Relaxed structures from a DFT study of C2H6 adsorbed on W(110), with half a layer of O in threefold hollows (2×1)

They can include metastable forms and reference structures, such as a clean host or a free molecule. Learned potentials proposed many of the starting structures, and made any amorphous part.

A slab (C2H6O8W64), relaxed in r2SCAN+rVV10 with the first 32 atoms held:
80
Lattice="10.9511 0 0 -3.6504 10.3248 0 0 0 29" pbc="T T F"
W 0.913 1.291 5
W 3.65 1.291 5
W 6.388 1.291 5
W 9.126 1.291 5
W 0 3.872 5
W 2.738 3.872 5
W 5.476 3.872 5
W 8.213 3.872 5
W -0.913 6.453 5
W 1.825 6.453 5
W 4.563 6.453 5
W 7.301 6.453 5
W -1.825 9.034 5
W 0.913 9.034 5
W 3.65 9.034 5
W 6.388 9.034 5
W 0 0 7.235
W 2.738 0 7.235
W 5.476 0 7.235
W 8.213 0 7.235
W -0.913 2.581 7.235
W 1.825 2.581 7.235
W 4.563 2.581 7.235
W 7.301 2.581 7.235
W -1.825 5.162 7.235
W 0.913 5.162 7.235
W 3.65 5.162 7.235
W 6.388 5.162 7.235
W -2.738 7.744 7.235
W 0 7.744 7.235
W 2.738 7.744 7.235
W 5.476 7.744 7.235
W 0.904 1.3 9.499
W 3.633 1.302 9.461
W 6.378 1.301 9.501
W 9.108 1.301 9.461
W -0.009 3.881 9.499
W 2.72 3.883 9.461
W 5.465 3.881 9.501
W 8.195 3.883 9.461
W -0.922 6.462 9.499
W 1.807 6.464 9.46
W 4.554 6.463 9.499
W 7.283 6.465 9.46
W -1.834 9.044 9.499
W 0.895 9.045 9.46
W 3.641 9.044 9.5
W 6.37 9.046 9.462
W 5.377 0.081 11.661
W 10.85 0.083 11.665
W 1.837 2.557 11.714
W 7.317 2.556 11.716
W 4.462 2.664 11.667
W 9.938 2.664 11.663
W 0.929 5.137 11.717
W 6.405 5.14 11.715
W 3.552 5.247 11.662
W 9.028 5.246 11.662
W 0.015 7.718 11.714
W 5.49 7.72 11.718
W 2.639 7.827 11.664
W 8.114 7.826 11.663
W -0.899 10.3 11.713
W 4.578 10.3 11.719
O 1.338 0.908 12.857
O 6.809 0.909 12.858
O 0.421 3.488 12.857
O 5.905 3.496 12.854
O -0.491 6.07 12.856
O 4.985 6.07 12.856
O -1.402 8.65 12.854
O 4.07 8.652 12.859
H 3.641 2.289 14.363
H 0.765 10.174 14.452
H 2.844 0.067 15.219
H 5.155 2.117 15.248
C 3.899 0.339 15.288
C 4.098 1.844 15.259
H 3.628 2.328 16.117
H 0.652 10.226 16.203

A slab (C2H6O8W64), relaxed in r2SCAN+rVV10 with the first 32 atoms held:
80
Lattice="10.9511 0 0 -3.6504 10.3248 0 0 0 29" pbc="T T F"
W 0.913 1.291 5
W 3.65 1.291 5
W 6.388 1.291 5
W 9.126 1.291 5
W 0 3.872 5
W 2.738 3.872 5
W 5.476 3.872 5
W 8.213 3.872 5
W -0.913 6.453 5
W 1.825 6.453 5
W 4.563 6.453 5
W 7.301 6.453 5
W -1.825 9.034 5
W 0.913 9.034 5
W 3.65 9.034 5
W 6.388 9.034 5
W 0 0 7.235
W 2.738 0 7.235
W 5.476 0 7.235
W 8.213 0 7.235
W -0.913 2.581 7.235
W 1.825 2.581 7.235
W 4.563 2.581 7.235
W 7.301 2.581 7.235
W -1.825 5.162 7.235
W 0.913 5.162 7.235
W 3.65 5.162 7.235
W 6.388 5.162 7.235
W -2.738 7.744 7.235
W 0 7.744 7.235
W 2.738 7.744 7.235
W 5.476 7.744 7.235
W 0.903 1.3 9.5
W 3.632 1.302 9.461
W 6.379 1.3 9.499
W 9.108 1.301 9.46
W -0.01 3.882 9.501
W 2.72 3.883 9.461
W 5.467 3.881 9.499
W 8.196 3.884 9.461
W -0.922 6.463 9.5
W 1.807 6.464 9.461
W 4.554 6.463 9.499
W 7.283 6.464 9.461
W -1.835 9.044 9.499
W 0.895 9.046 9.46
W 3.641 9.044 9.499
W 6.37 9.045 9.46
W 5.376 0.082 11.663
W 10.853 0.083 11.664
W 1.841 2.556 11.718
W 7.314 2.556 11.712
W 4.462 2.664 11.664
W 9.939 2.663 11.662
W 0.929 5.138 11.716
W 6.401 5.138 11.715
W 3.551 5.245 11.663
W 9.026 5.245 11.667
W 0.016 7.72 11.716
W 5.492 7.719 11.717
W 2.64 7.827 11.663
W 8.115 7.828 11.661
W -0.898 10.3 11.718
W 4.579 10.299 11.716
O 1.333 0.908 12.859
O 6.81 0.906 12.854
O 0.423 3.49 12.857
O 5.9 3.489 12.857
O -0.484 6.075 12.855
O 4.985 6.069 12.857
O -1.403 8.651 12.857
O 4.072 8.651 12.856
H 8.174 4.912 14.32
H 9.34 2.659 14.653
H 7.601 2.538 14.949
C 8.526 3.002 15.3
C 8.426 4.518 15.315
H -1.586 4.986 15.61
H 7.641 4.861 15.991
H 8.73 2.608 16.298

A slab (C2H6O8W64), relaxed in r2SCAN+rVV10 with the first 32 atoms held:
80
Lattice="10.9511 0 0 -3.6504 10.3248 0 0 0 29" pbc="T T F"
W 0.913 1.291 5
W 3.65 1.291 5
W 6.388 1.291 5
W 9.126 1.291 5
W 0 3.872 5
W 2.738 3.872 5
W 5.476 3.872 5
W 8.213 3.872 5
W -0.913 6.453 5
W 1.825 6.453 5
W 4.563 6.453 5
W 7.301 6.453 5
W -1.825 9.034 5
W 0.913 9.034 5
W 3.65 9.034 5
W 6.388 9.034 5
W 0 0 7.235
W 2.738 0 7.235
W 5.476 0 7.235
W 8.213 0 7.235
W -0.913 2.581 7.235
W 1.825 2.581 7.235
W 4.563 2.581 7.235
W 7.301 2.581 7.235
W -1.825 5.162 7.235
W 0.913 5.162 7.235
W 3.65 5.162 7.235
W 6.388 5.162 7.235
W -2.738 7.744 7.235
W 0 7.744 7.235
W 2.738 7.744 7.235
W 5.476 7.744 7.235
W 0.903 1.3 9.501
W 3.632 1.302 9.461
W 6.379 1.3 9.499
W 9.108 1.302 9.461
W -0.01 3.882 9.499
W 2.72 3.884 9.46
W 5.466 3.881 9.499
W 8.195 3.883 9.46
W -0.922 6.463 9.5
W 1.807 6.465 9.462
W 4.554 6.463 9.499
W 7.283 6.464 9.46
W -1.836 9.044 9.501
W 0.894 9.045 9.461
W 3.642 9.044 9.499
W 6.37 9.046 9.461
W 5.375 0.083 11.663
W 10.85 0.083 11.667
W 1.842 2.559 11.715
W 7.317 2.556 11.717
W 4.465 2.665 11.662
W 9.94 2.666 11.662
W 0.927 5.139 11.718
W 6.404 5.137 11.715
W 3.551 5.245 11.663
W 9.027 5.246 11.665
W 0.015 7.719 11.718
W 5.489 7.719 11.713
W 2.637 7.827 11.664
W 8.114 7.825 11.661
W -0.897 10.3 11.716
W 4.575 10.3 11.714
O 1.343 0.915 12.854
O 6.81 0.907 12.857
O 0.422 3.489 12.856
O 5.898 3.489 12.856
O -0.493 6.071 12.859
O 4.986 6.069 12.854
O -1.405 8.653 12.858
O 4.075 8.652 12.857
H 6.32 10.075 14.338
H 7.137 7.655 14.482
H 5.554 7.855 15.231
C 6.772 9.657 15.25
C 6.602 8.149 15.304
H -3.129 9.951 15.252
H 6.276 10.147 16.09
H 7.006 7.736 16.23

A slab (C2H6O8W64), relaxed in r2SCAN+rVV10 with the first 32 atoms held:
80
Lattice="10.9511 0 0 -3.6504 10.3248 0 0 0 29" pbc="T T F"
W 0.913 1.291 5
W 3.65 1.291 5
W 6.388 1.291 5
W 9.126 1.291 5
W 0 3.872 5
W 2.738 3.872 5
W 5.476 3.872 5
W 8.213 3.872 5
W -0.913 6.453 5
W 1.825 6.453 5
W 4.563 6.453 5
W 7.301 6.453 5
W -1.825 9.034 5
W 0.913 9.034 5
W 3.65 9.034 5
W 6.388 9.034 5
W 0 0 7.235
W 2.738 0 7.235
W 5.476 0 7.235
W 8.213 0 7.235
W -0.913 2.581 7.235
W 1.825 2.581 7.235
W 4.563 2.581 7.235
W 7.301 2.581 7.235
W -1.825 5.162 7.235
W 0.913 5.162 7.235
W 3.65 5.162 7.235
W 6.388 5.162 7.235
W -2.738 7.744 7.235
W 0 7.744 7.235
W 2.738 7.744 7.235
W 5.476 7.744 7.235
W 0.903 1.3 9.499
W 3.633 1.301 9.46
W 6.379 1.301 9.5
W 9.107 1.302 9.461
W -0.009 3.881 9.499
W 2.72 3.883 9.461
W 5.465 3.881 9.501
W 8.195 3.883 9.461
W -0.922 6.463 9.499
W 1.807 6.465 9.46
W 4.553 6.463 9.5
W 7.283 6.465 9.46
W -1.835 9.044 9.499
W 0.895 9.045 9.46
W 3.641 9.044 9.5
W 6.37 9.046 9.461
W 5.377 0.083 11.663
W 10.851 0.083 11.664
W 1.837 2.557 11.712
W 7.316 2.557 11.717
W 4.463 2.662 11.666
W 9.938 2.664 11.664
W 0.927 5.138 11.715
W 6.405 5.138 11.716
W 3.551 5.247 11.664
W 9.027 5.246 11.663
W 0.016 7.718 11.717
W 5.492 7.721 11.716
W 2.64 7.827 11.664
W 8.116 7.827 11.663
W -0.897 10.299 11.714
W 4.577 10.301 11.718
O 1.338 0.908 12.854
O 6.808 0.908 12.858
O 0.425 3.488 12.857
O 5.9 3.493 12.857
O -0.49 6.069 12.857
O 4.99 6.074 12.854
O -1.403 8.651 12.856
O 4.072 8.652 12.857
H 3.609 2.277 14.301
H 2.424 4.494 14.712
H 4.166 4.648 14.975
C 3.395 2.646 15.315
C 3.259 4.16 15.337
H 2.479 2.148 15.639
H 4.216 2.307 15.949
H 3.066 4.525 16.347

A slab (C2H6O8W64), relaxed in rev-vdW-DF2 with the first 32 atoms held:
80
Lattice="10.9873 0 0 -3.6624 10.3589 0 0 0 29.0957" pbc="T T F"
W 0.916 1.295 5.017
W 3.662 1.295 5.017
W 6.409 1.295 5.017
W 9.156 1.295 5.017
W 0 3.885 5.017
W 2.747 3.885 5.017
W 5.494 3.885 5.017
W 8.24 3.885 5.017
W -0.916 6.474 5.017
W 1.831 6.474 5.017
W 4.578 6.474 5.017
W 7.325 6.474 5.017
W -1.831 9.064 5.017
W 0.916 9.064 5.017
W 3.662 9.064 5.017
W 6.409 9.064 5.017
W 0 0 7.259
W 2.747 0 7.259
W 5.494 0 7.259
W 8.24 0 7.259
W -0.916 2.59 7.259
W 1.831 2.59 7.259
W 4.578 2.59 7.259
W 7.325 2.59 7.259
W -1.831 5.179 7.259
W 0.916 5.179 7.259
W 3.662 5.179 7.259
W 6.409 5.179 7.259
W -2.747 7.77 7.259
W 0 7.77 7.259
W 2.747 7.77 7.259
W 5.494 7.77 7.259
W 0.905 1.305 9.528
W 3.644 1.308 9.489
W 6.398 1.305 9.529
W 9.137 1.307 9.49
W -0.011 3.894 9.528
W 2.728 3.898 9.489
W 5.482 3.895 9.529
W 8.221 3.898 9.489
W -0.926 6.484 9.528
W 1.812 6.487 9.489
W 4.567 6.485 9.528
W 7.306 6.488 9.489
W -1.842 9.074 9.528
W 0.897 9.076 9.489
W 3.651 9.074 9.529
W 6.39 9.078 9.49
W 5.389 0.089 11.699
W 10.881 0.09 11.701
W 1.838 2.57 11.745
W 7.335 2.57 11.747
W 4.472 2.68 11.703
W 9.966 2.68 11.701
W 0.926 5.16 11.748
W 6.42 5.162 11.747
W 3.559 5.271 11.699
W 9.053 5.27 11.7
W 0.01 7.749 11.747
W 5.502 7.751 11.749
W 2.643 7.86 11.702
W 8.136 7.859 11.7
W -0.908 10.339 11.744
W 4.587 10.34 11.749
O 1.342 0.915 12.9
O 6.833 0.917 12.902
O 0.425 3.504 12.901
O 5.926 3.511 12.898
O -0.49 6.095 12.9
O 5.003 6.095 12.9
O -1.405 8.684 12.899
O 4.086 8.685 12.903
H 3.551 2.389 14.423
H 4.463 0.009 14.663
H 2.819 0.137 15.325
C 3.949 2.006 15.383
C 3.854 0.487 15.451
H 4.988 2.359 15.462
H 3.36 2.486 16.178
H 4.224 0.105 16.414

A slab (C2H6O8W64), relaxed in vdW-DF2 with the first 32 atoms held:
80
Lattice="11.2424 0 0 -3.7475 10.5994 0 0 0 29.7714" pbc="T T F"
W 0.937 1.325 5.133
W 3.747 1.325 5.133
W 6.558 1.325 5.133
W 9.369 1.325 5.133
W 0 3.975 5.133
W 2.811 3.975 5.133
W 5.622 3.975 5.133
W 8.431 3.975 5.133
W -0.937 6.625 5.133
W 1.873 6.625 5.133
W 4.684 6.625 5.133
W 7.495 6.625 5.133
W -1.874 9.274 5.133
W 0.937 9.274 5.133
W 3.747 9.274 5.133
W 6.558 9.274 5.133
W 0 0 7.428
W 2.811 0 7.428
W 5.622 0 7.428
W 8.431 0 7.428
W -0.937 2.65 7.428
W 1.873 2.65 7.428
W 4.684 2.65 7.428
W 7.495 2.65 7.428
W -1.874 5.299 7.428
W 0.937 5.299 7.428
W 3.747 5.299 7.428
W 6.558 5.299 7.428
W -2.811 7.95 7.428
W 0 7.95 7.428
W 2.811 7.95 7.428
W 5.622 7.95 7.428
W 3.728 1.338 9.71
W 9.349 1.338 9.712
W 2.791 3.988 9.71
W 8.412 3.988 9.712
W 1.854 6.638 9.711
W 7.476 6.638 9.711
W 0.918 9.287 9.71
W 6.539 9.288 9.712
W 0.929 1.335 9.753
W 6.55 1.335 9.754
W -0.009 3.985 9.754
W 5.613 3.985 9.753
W -0.945 6.634 9.753
W 4.676 6.635 9.753
W -1.882 9.284 9.753
W 3.739 9.285 9.754
W 5.505 0.091 11.971
W 11.126 0.091 11.976
W 1.901 2.62 12.024
W 7.524 2.619 12.027
W 4.568 2.742 11.972
W 10.189 2.741 11.975
W 0.966 5.269 12.027
W 6.587 5.27 12.027
W 3.632 5.392 11.973
W 9.253 5.391 11.975
W 0.029 7.919 12.026
W 5.65 7.92 12.028
W 2.695 8.041 11.975
W 8.316 8.04 11.975
W -0.909 10.569 12.022
W 4.713 10.569 12.028
O 1.379 0.924 13.179
O 6.995 0.924 13.181
O 0.439 3.573 13.18
O 6.061 3.575 13.179
O -0.498 6.224 13.18
O 5.122 6.223 13.18
O -1.434 8.874 13.179
O 4.185 8.874 13.181
H 3.642 2.555 14.952
H 3.198 0.096 15.44
H 4.943 0.402 15.384
C 4.019 0.63 15.925
C 3.756 2.146 15.963
H 4.581 2.683 16.436
H 2.839 2.377 16.509
H 4.124 0.225 16.935
